Relaxed structures from a DFT study of SiCl2N(CH3)2 adsorbed on Si-terminated TaSi2(10-12)

They can include metastable forms and reference structures, such as a clean host or a free molecule. Learned potentials proposed many of the starting structures, and made any amorphous part.

A slab (C2Cl2H6NSi61Ta27), relaxed in rev-vdW-DF2 with the first 45 atoms held:
99
Lattice="14.3049 0 0 -4.6427 10.6756 0 0 0 25" pbc="T T F"
Si 10.787 1.638 6
Si 6.519 2.264 6.038
Si -0.298 5.197 6
Si 9.74 5.822 6.038
Si 2.923 8.755 6
Si -1.344 9.381 6.038
Si 13.721 0.529 6.488
Si 2.636 4.087 6.488
Si 5.857 7.646 6.488
Ta 8.317 0.564 6.88
Si 4.068 1.101 6.86
Ta 11.538 4.123 6.88
Si 7.289 4.66 6.86
Ta 0.454 7.681 6.88
Si 10.509 8.218 6.86
Ta 0.257 3.004 7.31
Ta 3.478 6.563 7.31
Ta 6.698 10.121 7.31
Ta 1.67 0.107 7.74
Ta 4.891 3.665 7.74
Ta 8.112 7.224 7.74
Si 9.069 3.049 7.759
Si -2.015 6.607 7.759
Si 1.205 10.166 7.759
Si 12.182 1.921 8.132
Si 1.098 5.48 8.132
Si 4.319 9.038 8.132
Si 6.761 2.045 8.581
Si 2.493 2.671 8.62
Si 9.981 5.604 8.581
Si 5.714 6.229 8.62
Si -1.103 9.162 8.581
Si 8.935 9.788 8.62
Si 9.695 0.936 9.069
Si -1.389 4.494 9.069
Si 1.831 8.053 9.069
Si 0.042 1.508 9.442
Si 3.263 5.067 9.442
Si 6.483 8.625 9.442
Ta 4.291 0.971 9.461
Ta 7.512 4.53 9.461
Ta 10.733 8.088 9.461
Ta 10.536 3.411 9.891
Ta -0.548 6.97 9.891
Ta 2.672 10.528 9.891
Ta 11.94 0.52 10.291
Si 5.046 3.441 10.313
Ta 0.872 4.072 10.309
Si 8.259 6.99 10.312
Ta 4.091 7.624 10.297
Si -2.785 10.57 10.341
Si 8.182 2.325 10.681
Si 11.397 5.886 10.7
Si 0.313 9.448 10.721
Si 12.773 3.082 11.174
Si 1.704 6.638 11.162
Si 9.113 9.551 11.162
Si 4.917 10.192 11.159
Si 2.707 2.437 11.276
Si 5.929 6.015 11.265
Si 5.644 1.377 11.7
Si 8.865 4.918 11.726
Si -2.222 8.5 11.736
Ta 0.263 1.399 12.02
Ta 3.513 4.96 12.023
Ta 6.725 8.524 12.023
Si 10.409 1.924 12.206
Si -0.678 5.456 12.196
Si 2.55 9.032 12.212
Ta 6.547 3.787 12.395
Ta 9.755 7.354 12.388
Ta 3.34 0.23 12.501
Ta 7.93 0.934 12.807
Ta 11.135 4.46 12.842
Si 12.21 0.254 12.925
Si 4.349 7.403 12.938
Ta 0.054 8.016 12.87
Si 1.125 3.773 12.961
Si -3.922 9.798 13.185
Si 4.174 2.689 13.255
Si 7.37 6.222 13.255
Si 1.651 6.124 13.54
Si 12.73 2.615 13.581
Si 8.872 3.299 13.618
Si -2.25 6.813 13.555
Si 4.96 9.824 13.562
Si 1.102 10.429 13.675
Si -0.385 8.873 15.234
Cl -1.971 10.377 15.276
H 2.348 8.436 15.533
N 1 10.084 15.635
H 3.087 9.992 16.018
H 4.643 1.239 16.062
C 2.199 9.351 16.124
C 5.445 0.616 16.473
H 6.379 1.199 16.475
Cl -0.691 7.891 17.064
H 2.053 9.082 17.18
H 5.194 0.317 17.502

A slab (C2Cl2H6NSi61Ta27), relaxed in rev-vdW-DF2 with the first 45 atoms held:
99
Lattice="14.3049 0 0 -4.6427 10.6756 0 0 0 25" pbc="T T F"
Si 10.787 1.638 6
Si 6.519 2.264 6.038
Si -0.298 5.197 6
Si 9.74 5.822 6.038
Si 2.923 8.755 6
Si -1.344 9.381 6.038
Si 13.721 0.529 6.488
Si 2.636 4.087 6.488
Si 5.857 7.646 6.488
Ta 8.317 0.564 6.88
Si 4.068 1.101 6.86
Ta 11.538 4.123 6.88
Si 7.289 4.66 6.86
Ta 0.454 7.681 6.88
Si 10.509 8.218 6.86
Ta 0.257 3.004 7.31
Ta 3.478 6.563 7.31
Ta 6.698 10.121 7.31
Ta 1.67 0.107 7.74
Ta 4.891 3.665 7.74
Ta 8.112 7.224 7.74
Si 9.069 3.049 7.759
Si -2.015 6.607 7.759
Si 1.205 10.166 7.759
Si 12.182 1.921 8.132
Si 1.098 5.48 8.132
Si 4.319 9.038 8.132
Si 6.761 2.045 8.581
Si 2.493 2.671 8.62
Si 9.981 5.604 8.581
Si 5.714 6.229 8.62
Si -1.103 9.162 8.581
Si 8.935 9.788 8.62
Si 9.695 0.936 9.069
Si -1.389 4.494 9.069
Si 1.831 8.053 9.069
Si 0.042 1.508 9.442
Si 3.263 5.067 9.442
Si 6.483 8.625 9.442
Ta 4.291 0.971 9.461
Ta 7.512 4.53 9.461
Ta 10.733 8.088 9.461
Ta 10.536 3.411 9.891
Ta -0.548 6.97 9.891
Ta 2.672 10.528 9.891
Ta 11.949 0.514 10.303
Si 5.042 3.442 10.309
Ta 0.863 4.073 10.3
Si 8.269 7.009 10.312
Ta 4.087 7.645 10.307
Si -2.82 10.558 10.315
Si 8.182 2.33 10.697
Si 11.399 5.884 10.696
Si 0.313 9.442 10.698
Si 4.933 10.232 11.146
Si 12.777 3.082 11.172
Si 5.926 6.018 11.245
Si 1.693 6.639 11.172
Si 2.699 2.455 11.254
Si 9.145 9.579 11.264
Si 5.661 1.368 11.717
Si 8.877 4.935 11.687
Si -2.212 8.479 11.717
Ta 0.285 1.409 12.03
Ta 3.503 4.955 12.024
Ta 6.723 8.527 12.024
Si 10.403 1.935 12.215
Si -0.682 5.485 12.209
Si 2.537 9.023 12.214
Ta 3.33 0.232 12.386
Ta 6.545 3.801 12.372
Ta 9.768 7.353 12.386
Ta 11.129 4.481 12.842
Ta 0.055 8.029 12.844
Si 12.199 0.276 12.938
Ta 7.946 0.924 12.888
Si 1.126 3.808 12.942
Si 4.359 7.313 12.909
Si 4.15 2.659 13.237
Si 7.384 6.221 13.235
Si -3.712 9.783 13.245
Si 12.781 2.671 13.573
Si 8.847 3.356 13.607
Si 1.645 6.167 13.571
Si -2.219 6.874 13.621
Si 4.846 9.598 13.573
Si 0.993 10.43 13.593
Si 8.714 0.738 15.372
H 2.802 8.799 15.514
N 4.783 9.609 15.511
H 4.112 7.618 15.825
H 6.851 10.022 15.807
H 6.375 8.31 16.007
C 3.766 8.645 16.02
Cl 10.339 1.802 16.193
C 6.076 9.353 16.196
Cl 7.344 0.849 16.96
H 3.631 8.797 17.1
H 5.961 9.517 17.277

A slab (C2Cl2H6NSi61Ta27), relaxed in rev-vdW-DF2 with the first 45 atoms held:
99
Lattice="14.3049 0 0 -4.6427 10.6756 0 0 0 25" pbc="T T F"
Si 10.787 1.638 6
Si 6.519 2.264 6.038
Si -0.298 5.197 6
Si 9.74 5.822 6.038
Si 2.923 8.755 6
Si -1.344 9.381 6.038
Si 13.721 0.529 6.488
Si 2.636 4.087 6.488
Si 5.857 7.646 6.488
Ta 8.317 0.564 6.88
Si 4.068 1.101 6.86
Ta 11.538 4.123 6.88
Si 7.289 4.66 6.86
Ta 0.454 7.681 6.88
Si 10.509 8.218 6.86
Ta 0.257 3.004 7.31
Ta 3.478 6.563 7.31
Ta 6.698 10.121 7.31
Ta 1.67 0.107 7.74
Ta 4.891 3.665 7.74
Ta 8.112 7.224 7.74
Si 9.069 3.049 7.759
Si -2.015 6.607 7.759
Si 1.205 10.166 7.759
Si 12.182 1.921 8.132
Si 1.098 5.48 8.132
Si 4.319 9.038 8.132
Si 6.761 2.045 8.581
Si 2.493 2.671 8.62
Si 9.981 5.604 8.581
Si 5.714 6.229 8.62
Si -1.103 9.162 8.581
Si 8.935 9.788 8.62
Si 9.695 0.936 9.069
Si -1.389 4.494 9.069
Si 1.831 8.053 9.069
Si 0.042 1.508 9.442
Si 3.263 5.067 9.442
Si 6.483 8.625 9.442
Ta 4.291 0.971 9.461
Ta 7.512 4.53 9.461
Ta 10.733 8.088 9.461
Ta 10.536 3.411 9.891
Ta -0.548 6.97 9.891
Ta 2.672 10.528 9.891
Ta 11.948 0.516 10.3
Si 5.053 3.44 10.309
Ta 0.87 4.083 10.311
Si 8.266 6.999 10.308
Ta 4.082 7.628 10.296
Si -2.819 10.568 10.31
Si 8.178 2.322 10.699
Si 11.4 5.882 10.699
Si 0.318 9.451 10.694
Si 1.695 6.629 11.124
Si 12.778 3.079 11.173
Si 4.914 10.195 11.163
Si 2.698 2.462 11.272
Si 5.927 6.014 11.252
Si 9.145 9.584 11.254
Si 5.65 1.359 11.71
Si 8.866 4.919 11.717
Si -2.202 8.49 11.695
Ta 0.29 1.406 12.028
Ta 3.516 4.96 12.015
Ta 6.725 8.522 12.032
Si 10.406 1.924 12.214
Si -0.687 5.455 12.221
Si 2.54 9.046 12.209
Ta 3.324 0.234 12.384
Ta 6.544 3.788 12.387
Ta 9.759 7.356 12.384
Ta 7.905 0.908 12.847
Ta 11.127 4.457 12.836
Si 12.218 0.273 12.938
Si 1.134 3.879 12.941
Si 4.346 7.429 12.902
Ta 0.068 8.004 12.876
Si 4.168 2.658 13.243
Si 7.367 6.218 13.242
Si -3.706 9.778 13.236
Si -2.254 6.868 13.537
Si 12.78 2.655 13.582
Si 8.859 3.312 13.622
Si 1.942 6.341 13.589
Si 4.973 9.845 13.572
Si 0.994 10.425 13.628
Si 0.222 7.278 15.37
N 1.972 6.421 15.528
H 2.878 8.357 15.532
H 4.001 6.987 15.813
H 1.42 4.393 15.863
C 2.995 7.382 16.025
H 3.163 4.753 16.052
C 2.143 5.127 16.235
Cl -0.942 5.718 16.202
Cl 0.208 8.665 16.947
H 2.868 7.516 17.109
H 1.989 5.271 17.315

A slab (C2Cl2H6NSi61Ta27), relaxed in rev-vdW-DF2 with the first 45 atoms held:
99
Lattice="14.3049 0 0 -4.6427 10.6756 0 0 0 25" pbc="T T F"
Si 10.787 1.638 6
Si 6.519 2.264 6.038
Si -0.298 5.197 6
Si 9.74 5.822 6.038
Si 2.923 8.755 6
Si -1.344 9.381 6.038
Si 13.721 0.529 6.488
Si 2.636 4.087 6.488
Si 5.857 7.646 6.488
Ta 8.317 0.564 6.88
Si 4.068 1.101 6.86
Ta 11.538 4.123 6.88
Si 7.289 4.66 6.86
Ta 0.454 7.681 6.88
Si 10.509 8.218 6.86
Ta 0.257 3.004 7.31
Ta 3.478 6.563 7.31
Ta 6.698 10.121 7.31
Ta 1.67 0.107 7.74
Ta 4.891 3.665 7.74
Ta 8.112 7.224 7.74
Si 9.069 3.049 7.759
Si -2.015 6.607 7.759
Si 1.205 10.166 7.759
Si 12.182 1.921 8.132
Si 1.098 5.48 8.132
Si 4.319 9.038 8.132
Si 6.761 2.045 8.581
Si 2.493 2.671 8.62
Si 9.981 5.604 8.581
Si 5.714 6.229 8.62
Si -1.103 9.162 8.581
Si 8.935 9.788 8.62
Si 9.695 0.936 9.069
Si -1.389 4.494 9.069
Si 1.831 8.053 9.069
Si 0.042 1.508 9.442
Si 3.263 5.067 9.442
Si 6.483 8.625 9.442
Ta 4.291 0.971 9.461
Ta 7.512 4.53 9.461
Ta 10.733 8.088 9.461
Ta 10.536 3.411 9.891
Ta -0.548 6.97 9.891
Ta 2.672 10.528 9.891
Ta 11.947 0.516 10.299
Si 5.039 3.441 10.304
Ta 0.861 4.074 10.305
Si 8.275 7.009 10.331
Ta 4.081 7.636 10.3
Si -2.817 10.563 10.312
Si 8.176 2.325 10.688
Si 11.397 5.87 10.735
Si 0.312 9.447 10.691
Si 12.768 3.093 11.188
Si 5.897 6.021 11.233
Si 1.696 6.638 11.167
Si 9.142 9.561 11.231
Si 4.909 10.196 11.158
Si 2.703 2.462 11.268
Si 5.638 1.358 11.712
Si 8.893 4.913 11.708
Si -2.198 8.477 11.694
Ta 0.281 1.413 12.026
Ta 3.514 4.967 12.029
Ta 6.722 8.536 12.009
Si 10.43 1.895 12.194
Si -0.666 5.468 12.213
Si 2.537 9.032 12.197
Ta 3.324 0.232 12.395
Ta 6.535 3.793 12.365
Ta 9.779 7.36 12.463
Ta 7.897 0.889 12.82
Ta 0.066 8.039 12.837
Si 12.229 0.227 12.948
Si 1.136 3.82 12.95
Ta 11.126 4.466 12.925
Si 4.359 7.375 12.941
Si 4.169 2.666 13.248
Si -3.709 9.824 13.197
Si 7.382 6.279 13.288
Si 8.815 3.212 13.502
Si 12.77 2.612 13.58
Si 1.682 6.199 13.57
Si -2.141 6.91 13.582
Si 4.886 9.759 13.555
Si 1.002 10.427 13.617
Si 9.473 6.889 14.957
N 7.636 6.446 15.288
H 7.163 8.528 15.254
Cl 10.493 5.046 15.635
H 7.763 4.364 15.727
H 5.809 7.443 15.702
C 6.89 7.623 15.815
H 6.192 5.126 16.094
C 7.284 5.268 16.117
Cl 9.93 8.09 16.622
H 7.136 7.771 16.876
H 7.612 5.435 17.155

A slab (C2Cl2H6NSi61Ta27), relaxed in rev-vdW-DF2 with the first 45 atoms held:
99
Lattice="14.3049 0 0 -4.6427 10.6756 0 0 0 25" pbc="T T F"
Si 10.787 1.638 6
Si 6.519 2.264 6.038
Si -0.298 5.197 6
Si 9.74 5.822 6.038
Si 2.923 8.755 6
Si -1.344 9.381 6.038
Si 13.721 0.529 6.488
Si 2.636 4.087 6.488
Si 5.857 7.646 6.488
Ta 8.317 0.564 6.88
Si 4.068 1.101 6.86
Ta 11.538 4.123 6.88
Si 7.289 4.66 6.86
Ta 0.454 7.681 6.88
Si 10.509 8.218 6.86
Ta 0.257 3.004 7.31
Ta 3.478 6.563 7.31
Ta 6.698 10.121 7.31
Ta 1.67 0.107 7.74
Ta 4.891 3.665 7.74
Ta 8.112 7.224 7.74
Si 9.069 3.049 7.759
Si -2.015 6.607 7.759
Si 1.205 10.166 7.759
Si 12.182 1.921 8.132
Si 1.098 5.48 8.132
Si 4.319 9.038 8.132
Si 6.761 2.045 8.581
Si 2.493 2.671 8.62
Si 9.981 5.604 8.581
Si 5.714 6.229 8.62
Si -1.103 9.162 8.581
Si 8.935 9.788 8.62
Si 9.695 0.936 9.069
Si -1.389 4.494 9.069
Si 1.831 8.053 9.069
Si 0.042 1.508 9.442
Si 3.263 5.067 9.442
Si 6.483 8.625 9.442
Ta 4.291 0.971 9.461
Ta 7.512 4.53 9.461
Ta 10.733 8.088 9.461
Ta 10.536 3.411 9.891
Ta -0.548 6.97 9.891
Ta 2.672 10.528 9.891
Ta 11.94 0.505 10.309
Si 5.058 3.445 10.32
Ta 0.871 4.062 10.294
Si 8.261 6.999 10.304
Ta 4.084 7.626 10.286
Si -2.807 10.564 10.368
Si 8.176 2.325 10.691
Si 11.405 5.877 10.689
Si 0.324 9.437 10.688
Si 1.688 6.621 11.134
Si 9.215 9.579 11.106
Si 2.716 2.45 11.248
Si 12.795 3.058 11.188
Si 4.917 10.181 11.162
Si 5.932 6.02 11.255
Si 5.675 1.333 11.706
Si 8.858 4.906 11.721
Si -2.24 8.473 11.735
Ta 3.513 4.983 12.005
Ta 6.762 8.53 12.049
Ta 0.312 1.378 12.139
Si 10.369 1.952 12.164
Si -0.715 5.477 12.202
Si 2.562 9.022 12.178
Ta 3.404 0.201 12.393
Ta 6.532 3.783 12.404
Ta 9.743 7.308 12.376
Ta 7.932 0.912 12.832
Ta 11.134 4.457 12.827
Ta 0.056 8.023 12.816
Si 1.122 3.939 12.879
Si 4.387 7.418 12.923
Si 12.141 0.293 12.958
Si 4.103 2.724 13.3
Si 7.348 6.185 13.265
Si 1.831 6.362 13.54
Si 9.507 9.613 13.458
Si 12.686 2.604 13.621
Si 8.863 3.308 13.622
Si -2.217 6.829 13.624
Si 4.972 9.826 13.577
Si 1.081 10.388 13.591
Si 1.662 1.512 14.404
Cl -2.062 10.217 14.882
N 3.182 2.573 15.058
H 1.891 4.272 15.323
H 4.613 1.038 15.527
H 3.624 4.56 15.673
C 2.797 3.837 15.758
C 4.118 1.89 16.006
Cl 0.464 1.722 16.163
H 4.89 2.616 16.304
H 2.597 3.62 16.815
H 3.565 1.551 16.894
